Relaxed surfaces of BeCdZn2Te4 (P-42m)

Miller indices refer to the conventional cell with roughly a = 6.1 Å, c = 6.0 Å. A slab's termination, or an adsorbate's site, needn't be the most stable one. Unless it was free, the lattice is the bulk crystal's, which may come from another functional.

A (110) slab (3 Be, 3 Cd, 12 Te and 6 Zn atoms), relaxed in r2SCAN+rVV10 with the first 8 atoms held:
24
Lattice="6.0254 0 0 0 8.6404 0 0 0 25.3557" pbc="T T F"
Be 0 0 11.51
Te 4.531 1.985 11.51
Cd 0 4.32 11.51
Te 4.531 6.656 11.51
Te 1.494 0 13.495
Zn 3.013 2.16 13.67
Zn 3.013 6.48 13.67
Te 1.494 4.32 13.846
Te 4.406 2.388 7.028
Te 4.406 6.252 7.028
Cd 5.594 0 7.64
Be 5.6 4.32 7.768
Te 1.511 4.32 9.179
Zn 3.063 2.155 9.283
Zn 3.063 6.485 9.283
Te 1.532 0 9.553
Te 4.585 2.309 15.786
Be 6.023 4.32 15.846
Te 4.585 6.331 15.786
Cd 0.158 0 15.993
Zn 2.609 2.222 17.446
Zn 2.609 6.418 17.446
Te 1.194 4.32 17.978
Te 1.659 0 18.358

A (001) slab (3 Be, 3 Cd, 12 Te and 6 Zn atoms), relaxed in r2SCAN+rVV10:
24
Lattice="6.1097 0 0 0 6.1097 0 0 0 32.4561" pbc="T T F"
Zn 0 3.055 8.546
Te 4.591 1.145 8.628
Te 1.519 4.964 8.628
Cd 3.055 3.055 10.078
Be 0 0 10.26
Te 1.414 1.448 11.698
Te 4.695 4.661 11.698
Zn 3.055 0 13.192
Zn 0 3.055 13.243
Te 4.702 1.39 14.734
Te 1.408 4.72 14.734
Be 0 0 16.228
Cd 3.055 3.055 16.228
Te 1.39 1.408 17.722
Te 4.72 4.702 17.722
Zn 3.055 0 19.214
Zn 0 3.055 19.264
Te 4.661 1.414 20.758
Te 1.448 4.695 20.758
Be 0 0 22.196
Cd 3.055 3.055 22.378
Te 1.145 1.519 23.828
Te 4.964 4.591 23.828
Zn 3.055 0 23.91

A (101) slab (3 Be, 3 Cd, 12 Te and 6 Zn atoms), relaxed in r2SCAN+rVV10 with the first 8 atoms held:
24
Lattice="6.1097 0 0 0 8.581 0 0 0 25.2792" pbc="T T F"
Te 1.404 4.281 11.48
Cd 3.055 2.056 11.576
Zn 3.055 6.346 11.576
Te 1.404 8.412 11.671
Te 4.706 6.413 13.642
Zn 0 4.171 13.721
Be 0 8.462 13.721
Te 4.706 1.929 13.799
Te 1.367 0.058 7.053
Te 1.151 4.145 7.255
Cd 2.66 6.353 7.759
Zn 2.624 2.137 7.865
Zn 0.094 8.509 9.346
Te 4.729 2.16 9.352
Be 0.005 4.226 9.404
Te 4.74 6.286 9.52
Te 1.464 8.501 15.707
Zn 3.097 2 15.93
Te 1.449 4.085 15.92
Cd 3.182 6.295 16.026
Be 5.727 4.113 17.467
Zn 5.704 8.45 17.495
Te 4.536 2.112 18.135
Te 4.779 6.159 18.327

A (201) slab (4 Be, 4 Cd, 16 Te and 8 Zn atoms), relaxed in r2SCAN+rVV10 with the first 14 atoms held:
32
Lattice="6.1097 0 0 0 13.5111 0 0 0 26.641" pbc="T T F"
Zn 0 1.306 11.277
Zn 3.055 8.061 11.277
Te 1.404 6.072 11.842
Te 4.706 12.716 12.063
Cd 3.055 3.993 12.639
Be 0 10.748 12.639
Te 4.706 8.781 13.215
Te 1.404 1.913 13.436
Zn 0 6.68 14.002
Zn 3.055 13.435 14.002
Te 1.404 11.447 14.567
Te 4.706 4.579 14.788
Be 0 2.611 15.364
Cd 3.055 9.367 15.364
Te 4.684 11.227 7.656
Be 0.046 12.746 8.459
Te 1.47 0.864 9.067
Te 4.425 7.107 9.201
Zn 5.635 9.339 9.193
Cd 3.072 12.207 9.834
Te 4.638 3.33 10.399
Be 5.647 5.467 10.467
Te 1.437 10.085 10.759
Te 4.696 0.629 15.96
Zn 2.592 5.117 16.158
Te 1.343 7.329 16.162
Zn 6.075 11.994 16.732
Te 1.102 3.424 17.396
Te 4.831 9.816 17.547
Cd 2.565 1.167 17.591
Zn 3.024 11.243 18.346
Te 1.207 12.733 19.027
